Relaxed structures from a DFT study of an ordered monolayer of the alkyne C14H26 (Si-H* + R-C≡CH → Si-CH=CHR*, R = dodecyl) on Si(111), with one H on each top Si atom

They can include metastable forms, forms that only their symmetry keeps from distorting, and reference structures, such as a clean host or a free molecule. Many lattices were held, and may come from another functional. Learned potentials proposed many of the starting structures, and made any amorphous part.

A slab (28 C, 58 H and 18 Si atoms), relaxed in rev-vdW-DF2 with the first 9 atoms held:
104
Lattice="-5.7655 3.3287 0 -5.7655 -3.3287 0 0 0 48" pbc="T T F"
H -3.844 -2.219 1
H -5.766 1.11 1
H -1.922 1.11 1
Si -3.844 -2.219 2.496
Si -5.766 1.11 2.496
Si -1.922 1.11 2.496
Si -7.687 0 3.28
Si -3.844 0 3.28
Si 0 0 3.28
Si -5.765 -3.324 5.636
Si -7.679 0.012 5.639
Si -3.848 -0.015 5.635
Si -1.917 -1.094 6.45
Si -3.835 2.21 6.386
Si -5.774 -1.113 6.455
Si -9.591 -1.113 8.721
Si -5.767 -1.109 8.827
Si -1.918 -1.064 8.818
Si -9.594 1.083 9.528
Si -5.737 1.133 9.535
Si -7.701 -2.163 9.658
H -5.642 1.155 11.041
C -9.454 0.881 11.38
C -7.85 -2.121 11.548
H -2.034 -1.16 11.503
H -10.118 0.181 11.911
H -3.061 0.871 11.939
H -5.928 -1.427 12.061
C -8.474 1.502 12.052
C -6.899 -1.782 12.438
H -6.181 0.562 13.329
H -6.215 2.315 13.323
C -8.167 1.417 13.506
C -6.668 1.43 13.804
C -7.004 -1.849 13.952
H -2.857 -1.039 14.017
H -8.655 0.534 13.952
H -5.088 -2.79 14.243
H -5.035 -1.044 14.233
H -7.555 -0.973 14.334
H -1.85 0.612 14.251
C -5.62 -1.899 14.614
H -4.443 0.547 15.275
C -6.412 1.443 15.304
H -4.423 2.298 15.264
C -4.942 1.431 15.708
H -6.91 2.328 15.741
H -6.926 0.58 15.765
C -5.576 -1.889 16.15
H -3.596 -1.03 16.286
H -9.374 0.552 16.291
H -6.111 -1.006 16.537
H -6.128 -2.755 16.551
C -4.14 -1.899 16.694
H -8.539 -1.026 17.238
H -2.783 0.552 17.24
C -4.756 1.438 17.223
H -5.268 2.319 17.648
H -5.279 0.568 17.658
C -3.297 1.431 17.668
C -4.007 -1.895 18.222
H -2.025 -1.022 18.279
H -7.793 0.557 18.277
H -4.53 -1.017 18.639
H -10.3 0.561 18.645
C -8.315 1.432 18.702
H -6.922 -1.02 19.22
H -1.156 0.558 19.219
C -3.132 1.432 19.187
C -7.443 -1.896 19.646
H -9.418 -1.021 19.611
H -3.654 0.558 19.613
C -8.151 1.43 20.226
H -6.168 0.558 20.276
H -6.171 2.308 20.277
H -8.671 0.554 20.65
H -2.909 -1.026 20.653
C -6.692 1.432 20.699
H -5.306 -2.769 21.207
C -7.285 -1.897 21.165
H -5.309 -1.019 21.21
C -5.832 -1.896 21.631
H -7.809 -1.023 21.589
H -2.041 0.556 21.588
C -6.536 1.432 22.225
H -4.555 0.56 22.296
H -4.557 2.308 22.296
H -7.06 0.556 22.645
H -7.063 2.305 22.646
C -5.083 1.434 22.714
C -5.679 -1.898 23.151
H -3.689 -1.018 23.226
H -9.454 0.55 23.225
H -6.203 -2.773 23.569
C -4.224 -1.898 23.606
H -6.203 -1.025 23.571
C -4.94 1.433 24.242
H -8.703 -1.016 24.381
H -2.944 0.541 24.387
H -4.133 -1.899 24.705
H -5.466 0.557 24.659
C -3.49 1.43 24.736
H -5.462 2.313 24.658
H -3.447 1.434 25.836

A slab (28 C, 58 H and 18 Si atoms), relaxed in rev-vdW-DF2 with the first 9 atoms held:
104
Lattice="-5.7655 3.3287 0 -5.7655 -3.3287 0 0 0 48" pbc="T T F"
H -3.844 -2.219 1
H -5.766 1.11 1
H -1.922 1.11 1
Si -3.844 -2.219 2.496
Si -5.766 1.11 2.496
Si -1.922 1.11 2.496
Si -7.687 0 3.28
Si -3.844 0 3.28
Si 0 0 3.28
Si -5.755 -3.311 5.634
Si -7.69 -0.003 5.635
Si -3.846 -0.009 5.638
Si -7.664 2.222 6.402
Si -3.851 2.206 6.422
Si -5.775 -1.093 6.462
Si -7.664 2.197 8.744
Si -5.796 -1.1 8.838
Si -3.879 2.183 8.775
Si -9.606 1.096 9.465
Si -1.958 1.076 9.549
Si -5.774 1.112 9.694
H -1.998 1.05 11.063
C -9.358 1.207 11.298
H -8.313 1.299 11.616
C -5.708 1.349 11.585
H -5.125 2.229 11.891
H -5.587 -2.098 12.016
C -4.519 -2.027 12.258
H -6.884 -0.269 12.26
C -6.299 0.617 12.551
H -2.335 -0.613 13.359
H -3.804 0.343 13.403
C -4.137 -1.778 13.685
C -3.3 -0.51 13.884
C -6.299 0.848 14.047
H -9.331 0.688 14.074
H -4.557 2.112 14.198
H -6.076 2.985 14.188
H -5.037 -1.723 14.315
H -7.354 0.852 14.379
H -5.888 -0.056 14.532
C -5.586 2.084 14.593
H -7.105 -2.321 15.274
H -8.623 -1.441 15.284
C -3.092 -0.261 15.37
C -2.345 1.016 15.728
H -2.573 -1.13 15.814
H -4.079 -0.251 15.867
C -5.545 2.152 16.135
H -5.323 -2.361 16.321
H -9.57 0.102 16.295
H -5.057 1.243 16.525
H -6.572 2.114 16.534
C -10.595 0.059 16.7
H -6.265 -0.849 17.25
C -2.237 1.191 17.239
H -7.789 0.014 17.258
C -7.281 -0.87 17.682
H -1.732 0.309 17.67
H -3.252 1.175 17.675
C -10.526 0.148 18.231
H -4.54 -1.027 18.309
H -8.786 1.437 18.301
H -10.023 -0.745 18.639
H -5.779 -3.21 18.654
C -4.039 -1.917 18.725
C -7.197 -0.739 19.2
H -5.457 0.541 19.243
H -6.977 1.41 19.249
H -6.695 -1.629 19.617
H -8.215 -0.762 19.627
C -6.475 0.52 19.669
C -3.955 -1.783 20.25
H -2.213 -0.496 20.302
H -3.733 0.371 20.309
H -4.973 -1.805 20.677
C -3.231 -0.518 20.727
H -9.219 0.657 20.671
C -6.398 0.645 21.189
H -4.657 1.927 21.237
H -6.177 2.795 21.244
H -5.898 -0.246 21.606
H -7.417 0.622 21.612
C -5.676 1.904 21.662
H -7.172 -2.43 22.324
H -8.69 -1.562 22.328
C -3.149 -0.386 22.254
H -2.649 -1.277 22.671
H -4.167 -0.409 22.677
C -2.426 0.874 22.744
C -5.598 2.029 23.182
H -5.375 -2.464 23.261
H -9.612 -0.008 23.254
C -10.641 -0.037 23.639
H -5.098 1.139 23.597
H -6.616 2.006 23.604
C -2.352 0.997 24.272
H -6.356 -1.037 24.413
H -7.893 -0.157 24.419
H -10.592 0.04 24.738
H -1.851 0.105 24.687
H -3.374 0.977 24.69
C -7.397 -1.075 24.767
H -7.372 -1.04 25.868

A slab (28 C, 58 H and 18 Si atoms), relaxed in rev-vdW-DF2 with the first 9 atoms held:
104
Lattice="-5.7655 3.3287 0 -5.7655 -3.3287 0 0 0 48" pbc="T T F"
H -3.844 -2.219 1
H -5.766 1.11 1
H -1.922 1.11 1
Si -3.844 -2.219 2.496
Si -5.766 1.11 2.496
Si -1.922 1.11 2.496
Si -7.687 0 3.28
Si -3.844 0 3.28
Si 0 0 3.28
Si -7.688 0.001 5.641
Si -3.838 -0.007 5.633
Si -5.767 3.318 5.635
Si -5.761 -1.118 6.411
Si -3.844 2.21 6.426
Si -1.922 -1.11 6.453
Si -9.598 -1.086 8.78
Si -5.733 -1.086 8.757
Si -1.903 -1.079 8.824
Si -7.662 -2.172 9.556
Si -9.586 1.122 9.59
Si -5.752 1.121 9.583
H -7.662 -2.149 11.071
C -5.842 0.783 11.43
C -9.745 0.863 11.444
H -5.607 -0.264 11.665
H -10.11 -0.146 11.698
H -3.458 -0.603 12.34
H -6.564 2.569 12.342
C -3.827 -1.629 12.484
C -6.273 1.515 12.47
C -6.474 0.921 13.835
H -5.327 -2.102 13.927
C -4.221 -2.037 13.884
H -6.027 -0.086 13.853
H -7.557 0.755 13.975
H -9.643 0.255 14.055
H -4.193 -0.145 14.945
H -4.863 1.865 14.949
C -3.753 -1.151 15.038
H -2.664 -0.997 14.993
C -5.96 1.742 15.022
H -6.376 2.767 14.98
H -5.234 -1.917 16.414
C -4.135 -1.776 16.379
H -5.896 0.076 16.393
H -9.482 0.528 16.426
H -7.411 0.948 16.407
C -6.319 1.094 16.358
C -3.686 -0.999 17.614
H -2.593 -0.857 17.588
H -4.108 0.019 17.593
C -5.86 1.874 17.59
H -4.762 2.013 17.559
H -6.285 2.896 17.565
H -5.181 -1.838 18.934
C -4.082 -1.696 18.916
H -5.839 0.166 18.912
H -9.426 0.608 18.923
H -7.349 1.046 18.917
C -6.255 1.186 18.897
H -4.719 2.069 20.145
C -3.644 -0.959 20.18
H -2.551 -0.82 20.166
H -4.062 0.062 20.176
C -5.818 1.93 20.158
H -6.241 2.953 20.153
H -5.81 0.191 21.442
H -7.322 1.069 21.447
C -6.229 1.211 21.442
H -5.152 -1.821 21.471
C -4.054 -1.677 21.465
H -9.396 0.628 21.464
C -3.631 -0.954 22.743
H -2.538 -0.811 22.743
H -4.053 0.064 22.748
C -5.805 1.933 22.719
H -4.706 2.074 22.718
H -6.228 2.957 22.724
H -5.153 -1.838 23.999
C -4.054 -1.694 24.011
H -5.805 0.184 23.992
H -9.397 0.611 23.994
H -7.318 1.063 23.996
C -6.224 1.204 23.995
C -3.652 -1.006 25.316
H -2.559 -0.864 25.341
H -4.074 0.012 25.345
C -5.801 1.927 25.272
H -4.703 2.067 25.267
H -6.224 2.95 25.271
H -5.201 -1.934 26.494
C -4.106 -1.794 26.546
H -9.447 0.516 26.491
H -5.795 0.19 26.554
H -7.308 1.065 26.557
C -6.216 1.207 26.555
C -5.787 1.944 27.823
C -3.739 -1.163 27.889
H -4.692 2.065 27.864
H -6.226 2.955 27.865
H -2.651 -1.055 28.001
H -4.179 -0.162 27.998
H -4.101 -1.779 28.728
H -6.099 1.405 28.732

A slab (28 C, 60 H and 24 Si atoms), relaxed in rev-vdW-DF2 with the first 12 atoms held:
112
Lattice="-3.8437 6.6574 0 -5.7655 -3.3287 0 0 0 48" pbc="T T F"
H -3.844 -2.219 1
H -5.766 1.11 1
H -1.922 1.11 1
H -3.844 4.438 1
Si -3.844 -2.219 2.496
Si -5.766 1.11 2.496
Si -1.922 1.11 2.496
Si -3.844 4.438 2.496
Si -3.844 0 3.28
Si 0 0 3.28
Si -5.766 3.329 3.28
Si -1.922 3.329 3.28
Si -3.843 0.006 5.635
Si -9.602 3.325 5.635
Si -5.763 3.323 5.643
Si -1.926 3.334 5.642
Si -5.765 -1.11 6.413
Si -1.92 -1.109 6.415
Si -7.683 2.222 6.457
Si -3.839 2.221 6.457
Si -5.779 -1.141 8.761
Si -1.955 -1.104 8.763
Si -7.695 2.211 8.828
Si -3.853 2.216 8.828
Si -3.859 -2.218 9.588
Si -5.77 1.067 9.564
Si -1.928 1.097 9.591
Si -3.883 4.454 9.566
H -5.747 1.018 11.074
H -3.911 4.495 11.076
C -3.813 -2.043 11.453
C -1.751 1.046 11.456
H -4.126 -1.062 11.849
H -1.04 0.296 11.843
H -6.831 2.735 11.981
H -3.001 2.668 12.005
C -2.309 1.885 12.347
C -7.182 3.715 12.334
H -5.789 -0.549 13.493
H -5.247 5.224 13.473
C -1.969 1.896 13.809
H -4.865 3.538 13.846
C -6.994 3.995 13.796
H -7.05 0.634 13.865
H -3.811 -1.83 14.103
C -6.67 -0.37 14.138
H -1.584 0.903 14.109
C -5.538 4.375 14.119
H -2.872 2.092 14.417
H -7.278 3.112 14.4
H -3.744 6.17 15.236
H -4.219 0.28 15.269
C -6.246 -0.388 15.606
H -5.359 1.587 15.606
H -3.18 4.533 15.59
C -5.335 4.751 15.586
H -5.957 -1.42 15.889
H -2.241 -1.14 15.871
C -5.082 0.557 15.905
C -3.936 5.29 15.88
H -7.109 -0.129 16.249
H -5.539 3.875 16.231
H -2.594 1.12 17.043
H -7.969 3.842 17.003
H -7.338 2.22 17.312
H -3.683 2.483 17.33
C -3.732 5.679 17.344
C -4.655 0.55 17.373
H -0.668 -0.248 17.641
C -8.118 2.941 17.63
H -4.415 -0.488 17.68
C -3.453 1.45 17.66
H -5.508 0.861 18.007
H -3.893 4.791 17.987
H -6.744 -1.3 18.8
H -6.387 4.809 18.763
H -5.742 3.19 19.05
C -3.043 1.472 19.132
C -7.902 3.301 19.099
H -2.061 3.399 19.073
H -4.843 -2.642 19.421
C -1.837 2.367 19.413
C -6.525 3.901 19.381
H -2.819 0.439 19.466
H -3.901 1.807 19.747
H -8.044 2.398 19.723
H -4.772 5.743 20.525
H -5.135 -0.363 20.554
H -6.223 1.001 20.823
H -4.143 4.118 20.81
C -1.431 2.397 20.886
C -6.303 4.248 20.853
C -4.922 4.835 21.14
H -3.237 -1.692 21.182
C -5.996 -0.029 21.165
H -1.202 1.368 21.224
H -2.29 2.731 21.498
H -6.451 3.341 21.47
H -3.514 0.604 22.323
H -8.907 3.342 22.311
C -5.587 0.007 22.639
H -8.29 1.702 22.595
H -4.624 1.963 22.593
C -4.701 5.177 22.614
H -1.628 -0.756 22.939
C -4.396 0.928 22.899
C -9.076 2.419 22.888
H -5.346 -1.019 22.974
H -6.451 0.33 23.249
H -4.861 4.271 23.227
H -4.116 0.946 23.964
H -8.933 2.657 23.954

A slab (28 C, 60 H and 24 Si atoms), relaxed in rev-vdW-DF2 with the first 12 atoms held:
112
Lattice="7.6873 0 0 3.8437 6.6574 0 0 0 48" pbc="T T F"
H 1.922 1.11 1
H 5.766 1.11 1
H 3.844 4.438 1
H 7.687 4.438 1
Si 1.922 1.11 2.496
Si 5.766 1.11 2.496
Si 3.844 4.438 2.496
Si 7.687 4.438 2.496
Si 0 0 3.28
Si 3.844 0 3.28
Si 1.922 3.329 3.28
Si 5.766 3.329 3.28
Si 3.836 0.003 5.634
Si 5.772 3.322 5.638
Si 9.602 3.331 5.634
Si 3.85 6.651 5.638
Si 3.839 2.226 6.414
Si 7.691 2.21 6.441
Si 5.77 5.538 6.44
Si 9.604 5.554 6.414
Si 3.827 2.247 8.764
Si 7.693 2.242 8.805
Si 5.771 5.571 8.805
Si 9.593 5.575 8.764
Si 5.743 1.138 9.534
Si 3.821 4.467 9.534
Si 1.931 1.138 9.59
Si 7.696 4.466 9.59
H 5.665 1.105 11.041
H 3.743 4.434 11.041
C 1.999 0.978 11.458
C 7.763 4.304 11.458
H 7.668 1.457 11.84
H 5.747 4.792 11.842
H 2.941 0.606 11.893
H 8.703 3.927 11.892
C 0.93 1.101 12.263
C 6.695 4.431 12.264
H 5.785 2.077 13.254
H 3.865 5.406 13.257
H 4.574 3.32 13.55
H 10.341 6.648 13.551
C 0.857 0.699 13.704
C 6.622 4.027 13.704
C 5.551 2.939 13.906
C 3.63 6.269 13.908
H 1.843 0.34 14.05
H 7.607 3.666 14.049
H 8.281 1.572 14.335
H 6.359 4.899 14.337
H 4.506 0.569 14.864
H 2.588 3.899 14.867
H 3.353 1.851 15.24
H 9.121 5.18 15.24
C 5.422 2.469 15.353
C 3.502 5.8 15.355
C 4.325 1.422 15.548
C 10.093 4.752 15.55
H 6.391 2.056 15.694
H 4.47 5.389 15.698
H 7.14 0.012 16.01
H 5.219 3.338 16.009
H 9.038 2.361 16.516
H 7.114 5.689 16.514
H 2.143 0.331 16.911
H 7.909 3.66 16.912
C 4.226 0.913 16.986
C 9.992 4.244 16.988
C 8.881 3.217 17.201
C 6.958 6.544 17.2
H 5.196 0.473 17.287
H 3.274 3.805 17.29
H 4.064 1.772 17.667
H 9.829 5.103 17.668
H 7.834 0.826 18.183
H 5.91 4.154 18.181
H 6.713 2.129 18.584
C 8.799 2.707 18.639
H 4.79 5.457 18.582
C 6.876 6.034 18.638
C 7.686 1.685 18.867
H 2.084 2.262 18.926
C 5.763 5.012 18.865
H 7.847 5.59 18.925
H 2.883 0.235 19.321
H 8.65 3.565 19.323
H 4.735 2.617 19.859
H 10.503 5.947 19.864
H 5.532 0.587 20.26
C 7.615 1.178 20.307
H 3.608 3.914 20.254
C 5.691 4.504 20.305
C 6.508 0.151 20.543
C 4.583 3.478 20.539
H 0.903 0.736 20.587
H 6.665 4.061 20.585
H 7.47 2.037 20.991
H 5.546 5.362 20.99
H 3.579 1.058 21.525
H 9.35 4.39 21.533
H 2.429 2.326 21.996
C 4.515 2.973 21.982
H 8.201 5.659 22.003
C 10.287 6.306 21.986
C 3.432 1.918 22.199
C 9.203 5.25 22.206
H 5.501 2.56 22.263
H 3.585 5.893 22.267
H 6.272 0.504 22.665
H 4.343 3.828 22.661
H 3.434 1.536 23.232
H 9.206 4.87 23.24

A slab (28 C, 60 H and 24 Si atoms), relaxed in rev-vdW-DF2 with the first 12 atoms held:
112
Lattice="-3.8437 6.6574 0 -5.7655 -3.3287 0 0 0 48" pbc="T T F"
H -3.844 -2.219 1
H -5.766 1.11 1
H -1.922 1.11 1
H -3.844 4.438 1
Si -3.844 -2.219 2.496
Si -5.766 1.11 2.496
Si -1.922 1.11 2.496
Si -3.844 4.438 2.496
Si -3.844 0 3.28
Si 0 0 3.28
Si -5.766 3.329 3.28
Si -1.922 3.329 3.28
Si -5.766 -3.325 5.634
Si -3.843 -0.002 5.644
Si -5.762 3.328 5.634
Si -1.923 3.328 5.642
Si -5.766 -1.11 6.445
Si -7.686 2.227 6.421
Si -3.845 2.219 6.444
Si -5.757 5.545 6.429
Si -5.782 -1.125 8.81
Si -7.711 2.223 8.773
Si -3.865 2.218 8.808
Si -5.776 5.529 8.786
Si -3.853 -2.223 9.594
Si -5.798 1.106 9.556
Si -1.945 1.088 9.567
Si -3.846 4.437 9.598
H -5.818 1.131 11.066
H -1.934 1.06 11.078
C -3.67 -2.042 11.453
C -3.551 4.466 11.453
H -5.594 -1.278 11.888
H -4.054 2.454 11.853
H -6.51 4.409 11.852
H -3.122 5.395 11.859
C -4.587 -1.494 12.273
C -3.624 3.384 12.251
H -2.27 -0.571 13.448
H -7.097 1.135 13.38
C -4.355 -1.067 13.696
C -3.116 3.281 13.661
H -4.738 -0.029 13.795
H -2.609 2.297 13.76
C -7.92 1.049 14.118
H -8.43 2.031 14.123
C -2.906 -1.115 14.174
H -6.384 4.498 14.174
H -5.002 -1.664 14.373
H -3.977 3.223 14.36
H -0.646 0.025 15.242
H -5.469 1.788 15.194
H -6.906 -0.257 15.51
C -7.344 0.762 15.504
C -2.716 -0.504 15.562
H -3.106 0.533 15.561
C -1.255 -0.491 16.012
C -6.278 1.76 15.95
H -6.71 2.78 15.976
H -4.718 5.127 16.052
H -2.397 4.073 16.249
H -3.324 -1.056 16.306
H -4.712 -2.699 17.04
H -3.77 2.385 17.012
H -5.276 0.39 17.288
H -1.39 1.235 17.308
C -5.682 1.421 17.317
C -1.037 0.186 17.364
C -4.582 2.38 17.765
H -4.983 3.413 17.792
C -9.189 3.494 17.822
H -8.846 2.444 17.906
H -1.668 -0.306 18.131
H -6.489 1.411 18.075
H -2.076 2.978 18.85
H -6.85 4.594 18.847
H -5.431 -1.389 19.057
H -3.602 0.994 19.104
C -4 2.029 19.133
C -5.114 -2.446 19.151
C -2.896 2.979 19.594
H -3.29 4.015 19.615
C -7.506 4.159 19.627
H -7.193 3.102 19.732
H -5.768 -2.891 19.927
H -4.813 2.023 19.885
H -6.171 0.249 20.728
H -5.166 5.284 20.661
H -3.742 -0.711 20.844
C -3.431 -1.768 20.95
H -1.933 1.593 20.944
C -2.334 2.625 20.97
C -5.825 4.836 21.432
C -7.009 0.251 21.452
H -7.406 1.286 21.459
H -5.507 3.778 21.524
H -4.09 -2.201 21.728
H -3.159 2.615 21.708
H -3.477 5.958 22.479
H -4.551 0.921 22.643
H -2.082 -0.055 22.675
H -6.05 -1.112 22.83
C -6.473 -0.09 22.844
C -5.6 5.549 22.766
C -4.144 5.499 23.228
C -5.415 0.901 23.328
H -5.826 1.924 23.376
H -3.811 4.458 23.374
H -6.253 5.095 23.535
H -7.315 -0.117 23.561
H -3.998 6.035 24.179
H -5.039 0.643 24.331

A slab (28 C, 62 H and 30 Si atoms), relaxed in rev-vdW-DF2 with the first 15 atoms held:
120
Lattice="-7.6874 6.6574 0 -5.7655 -3.3287 0 0 0 48" pbc="T T F"
H -3.844 -2.219 1
H -9.609 1.11 1
H -5.766 1.11 1
H -1.922 1.11 1
H -7.687 4.438 1
Si -3.844 -2.219 2.496
Si -9.609 1.11 2.496
Si -5.766 1.11 2.496
Si -1.922 1.11 2.496
Si -7.687 4.438 2.496
Si -7.687 0 3.28
Si -3.844 0 3.28
Si 0 0 3.28
Si -9.609 3.329 3.28
Si -5.766 3.329 3.28
Si -7.697 -0.005 5.634
Si -3.84 0.001 5.639
Si -9.612 3.331 5.638
Si -5.764 3.329 5.639
Si -7.688 6.648 5.637
Si -5.767 -1.113 6.4
Si -11.528 2.22 6.44
Si -7.688 2.217 6.415
Si -9.608 5.547 6.449
Si -3.849 2.217 6.452
Si -5.765 -1.074 8.743
Si -1.921 -1.098 8.818
Si -11.532 2.239 8.803
Si -7.68 2.249 8.765
Si -3.844 2.238 8.823
Si -3.867 -2.191 9.561
Si -9.595 1.142 9.565
Si -5.776 1.132 9.576
Si -1.899 1.136 9.55
Si -7.68 4.456 9.59
H -3.933 -2.191 11.069
H -9.581 1.129 11.076
H -1.847 1.145 11.061
C -5.9 0.816 11.417
C -7.667 4.207 11.444
H -6.846 0.336 11.711
H -6.868 3.551 11.829
H -9.468 5.201 11.964
H -3.965 1.363 12.076
C -4.922 0.889 12.338
C -8.638 4.563 12.304
H -10.04 2.446 12.939
H -6.373 -1.259 13.158
C -4.98 0.289 13.718
C -8.752 4.019 13.696
H -4.069 -0.333 13.84
C -9.981 3.097 13.831
H -10.91 3.701 13.828
H -7.841 3.441 13.929
C -6.211 -0.569 14.008
H -7.116 0.07 14.061
H -5.468 4.022 14.298
H -8.822 4.832 14.444
H -4.871 1.086 14.482
H -1.769 0.467 14.607
H -8.995 1.614 15.044
C -9.921 2.221 15.081
H -5.202 -2.054 15.207
C -5.356 4.618 15.226
C -6.095 -1.403 15.284
H -6.283 5.22 15.312
C -1.562 1.054 15.524
H -2.45 1.702 15.672
H -6.645 2.194 15.71
H -2.889 -1.334 16.023
H -9.83 2.855 15.985
H -5.92 -0.749 16.16
H -4.337 3.047 16.307
C -5.24 3.679 16.426
C -6.46 2.783 16.63
H -8.229 6.105 16.553
C -1.422 0.102 16.712
H -7.36 3.414 16.768
C -2.658 -0.766 16.946
H -3.537 -0.115 17.123
H -7.777 0.385 17.142
H -5.067 4.274 17.345
H -11.647 3.468 17.43
H -1.2 0.682 17.628
H -5.434 1.183 17.661
C -6.317 1.833 17.818
H -9.31 4.27 17.935
C -7.549 0.962 18.058
C -10.191 4.918 18.114
H -8.43 1.613 18.227
C -11.421 4.043 18.35
H -4.617 -1.968 18.523
H -3.092 1.884 18.572
H -6.097 2.418 18.732
H -6.931 4.941 18.838
H -2.274 -1.172 19.036
H -6.511 -0.646 19.064
C -7.391 0.003 19.238
H -10.366 2.446 19.359
C -2.856 2.461 19.487
C -11.26 3.08 19.526
H -3.733 3.112 19.666
C -6.71 5.514 19.76
H -7.601 6.146 19.942
H -4.189 0.048 20.024
H -7.162 0.582 20.154
H -7.996 3.07 20.262
H -11.049 3.66 20.446
H -1.816 0.846 20.477
C -2.69 1.499 20.665
H -5.643 3.912 20.741
C -3.931 0.643 20.916
C -6.531 4.544 20.929
H -4.805 1.273 21.153
C -7.754 3.658 21.163
H -8.642 4.265 21.405
H -2.444 2.079 21.574
H -3.785 -0.056 21.755
H -6.305 5.119 21.846
H -7.593 2.951 21.992

A slab (28 C, 62 H and 30 Si atoms), relaxed in rev-vdW-DF2 with the first 15 atoms held:
120
Lattice="-7.6874 6.6574 0 -5.7655 -3.3287 0 0 0 48" pbc="T T F"
H -3.844 -2.219 1
H -9.609 1.11 1
H -5.766 1.11 1
H -1.922 1.11 1
H -7.687 4.438 1
Si -3.844 -2.219 2.496
Si -9.609 1.11 2.496
Si -5.766 1.11 2.496
Si -1.922 1.11 2.496
Si -7.687 4.438 2.496
Si -7.687 0 3.28
Si -3.844 0 3.28
Si 0 0 3.28
Si -9.609 3.329 3.28
Si -5.766 3.329 3.28
Si -7.685 0.003 5.629
Si -3.843 -0.006 5.638
Si -9.614 3.328 5.64
Si -5.769 3.332 5.634
Si -7.69 6.654 5.642
Si -5.77 -1.109 6.429
Si -11.533 2.218 6.443
Si -7.688 2.219 6.426
Si -3.84 2.222 6.405
Si -9.609 5.544 6.446
Si -5.776 -1.101 8.787
Si -11.538 2.216 8.807
Si -7.675 2.233 8.782
Si -3.845 2.229 8.75
Si -9.617 5.542 8.812
Si -1.937 1.116 9.546
Si -3.867 -2.219 9.568
Si -9.596 1.113 9.551
Si -5.745 1.121 9.558
Si -7.692 4.444 9.606
H -3.924 -2.22 11.075
H -9.595 1.076 11.064
H -1.96 1.127 11.058
C -5.628 1.227 11.427
C -7.721 4.257 11.469
H -4.852 1.899 11.832
H -6.924 3.631 11.903
H -9.547 5.248 11.893
H -7.233 -0.048 11.967
C -6.439 0.628 12.316
C -8.721 4.637 12.285
H -10.108 2.526 13.008
C -8.873 4.171 13.702
C -6.366 0.867 13.79
H -1.915 1.567 13.754
H -11.028 3.824 13.778
C -10.092 3.237 13.857
H -5.523 1.551 13.999
H -7.958 3.632 14.004
H -7.29 1.399 14.096
H -5.381 -0.995 14.315
H -5.664 4.264 14.436
H -8.985 5.028 14.393
C -7.495 -1.265 14.726
C -6.241 -0.39 14.661
H -8.378 -0.623 14.921
H -3.111 -0.381 15.125
H -9.152 1.826 15.189
C -10.068 2.447 15.166
C -11.282 1.538 15.354
H -6.431 5.485 15.458
H -0.75 0.355 15.622
H -5.994 -0.065 15.689
C -1.612 1.018 15.835
H -6.894 2.54 15.888
H -9.982 3.138 16.026
C -2.863 0.172 16.052
H -3.727 0.839 16.246
H -4.513 3.265 16.4
H -4.202 -2.224 16.558
C -5.384 3.931 16.558
H -7.129 -1.795 16.784
C -6.626 3.078 16.814
H -7.488 3.738 17.037
H -9.52 5.192 17.019
C -2.703 -0.808 17.215
H -7.947 0.672 17.233
C -3.938 -1.667 17.477
H -10.913 1.192 17.464
H -4.803 -1.007 17.685
H -5.585 1.414 17.719
C -6.452 2.065 17.945
H -7.158 5.91 17.947
H -2.448 -0.243 18.132
C -7.687 1.195 18.175
H -8.556 1.842 18.407
H -10.58 3.356 18.438
H -3.256 2.112 18.597
C -11.454 4.008 18.635
H -6.192 2.593 18.882
C -12.691 3.144 18.871
H -5.876 -2.855 19.047
H -6.648 -0.488 19.052
C -7.509 0.167 19.292
H -8.238 4.081 19.295
C -8.745 -0.696 19.535
H -11.21 4.565 19.56
H -3.84 3.286 19.781
H -5.903 4.848 19.873
H -4.325 0.213 19.967
C -6.787 5.497 20.038
H -7.238 0.688 20.23
C -8.027 4.623 20.235
H -1.928 0.955 20.398
H -8.904 5.273 20.41
C -2.788 1.604 20.649
C -4.029 0.744 20.887
H -12.346 2.732 20.969
H -4.886 1.364 21.197
H -7.029 2.957 21.229
C -7.893 3.625 21.384
H -8.791 2.992 21.478
H -2.51 2.127 21.583
H -3.86 -0.011 21.672
H -7.743 4.142 22.345
